Relaxed structures from a DFT study of gaseous RhCp(cod); name: (1,5-cyclooctadiene)(cyclopentadienyl)rhodium

They can include metastable forms and fragments. An ion may have rearranged or come apart. Learned potentials proposed many of the starting structures.

The neutral form of RhCp(cod) (13 C, 17 H and 1 Rh atoms, singlet), relaxed in ωB97X-D3(BJ):
31
pbc="F F F"
Rh 0.557 -0.496 0.089
C 1.904 -2.077 -0.875
C 1.193 -2.632 0.249
C 1.622 -1.969 1.433
C 2.509 -0.927 1.025
C 2.722 -1.033 -0.396
H 1.808 -2.399 -1.911
H 0.493 -3.467 0.201
H 1.306 -2.19 2.452
H 3.011 -0.221 1.687
H 3.376 -0.399 -0.994
C -1.545 1.355 1.316
C -2.253 0.024 1.027
C -1.513 -0.802 -0.01
C -1.051 -0.307 -1.258
C -1.3 1.124 -1.73
C -0.125 2.046 -1.371
C 0.599 1.584 -0.119
C -0.038 1.244 1.104
H -1.746 1.665 2.354
H -1.948 2.162 0.683
H -3.305 0.184 0.723
H -2.287 -0.571 1.954
H -1.722 -1.877 0.043
H -0.927 -1.046 -2.058
H -2.241 1.497 -1.296
H -1.455 1.127 -2.82
H 0.606 2.031 -2.195
H -0.456 3.098 -1.27
H 1.638 1.927 -0.049
H 0.568 1.343 2.012

The cation of RhCp(cod) (13 C, 17 H and 1 Rh atoms, charge +1, doublet), relaxed in ωB97X-D3(BJ):
31
pbc="F F F"
Rh 0.661 -0.475 -0.146
C 2.757 -0.807 0.367
C 2.459 -1.658 -0.739
C 1.394 -2.522 -0.342
C 1.13 -2.294 1.056
C 1.966 -1.238 1.491
H 3.514 -0.022 0.385
H 2.902 -1.599 -1.733
H 0.925 -3.286 -0.962
H 0.401 -2.827 1.665
H 1.996 -0.815 2.494
C -1.508 1.063 -1.708
C -0.257 1.955 -1.596
C 0.58 1.716 -0.358
C 0.105 1.423 0.911
C -1.361 1.392 1.318
C -1.993 -0.006 1.234
C -1.531 -0.827 0.052
C -1.281 -0.361 -1.229
H -1.816 1.025 -2.762
H -2.355 1.501 -1.163
H -0.545 3.021 -1.637
H 0.389 1.788 -2.472
H 1.628 2.026 -0.437
H 0.828 1.495 1.73
H -1.919 2.115 0.709
H -1.437 1.752 2.354
H -1.747 -0.572 2.146
H -3.095 0.069 1.214
H -1.63 -1.912 0.17
H -1.16 -1.121 -2.01

The anion of RhCp(cod) (13 C, 17 H and 1 Rh atoms, charge -1, doublet), relaxed in ωB97X-D3(BJ):
31
pbc="F F F"
Rh -0.503 0.215 -0.36
C -2.803 1.043 -0.536
C -2.624 -0.216 -1.187
C -1.875 0.014 -2.381
C -1.654 1.423 -2.494
C -2.218 2.051 -1.364
H -3.356 1.213 0.39
H -3.023 -1.176 -0.853
H -1.593 -0.742 -3.116
H -1.083 1.916 -3.284
H -2.164 3.116 -1.127
C 0.254 -0.383 2.493
C 1.351 0.602 2.033
C 1.061 1.212 0.662
C 1.555 0.649 -0.549
C 2.367 -0.635 -0.626
C 1.741 -1.802 0.17
C 0.219 -1.712 0.261
C -0.449 -1.081 1.339
H 0.676 -1.111 3.219
H -0.517 0.185 3.043
H 1.45 1.407 2.783
H 2.333 0.098 2.018
H 0.888 2.297 0.665
H 1.732 1.342 -1.385
H 2.415 -0.922 -1.69
H 3.419 -0.478 -0.302
H 2.173 -1.845 1.185
H 2.025 -2.758 -0.307
H -0.331 -2.496 -0.275
H -1.465 -1.43 1.573
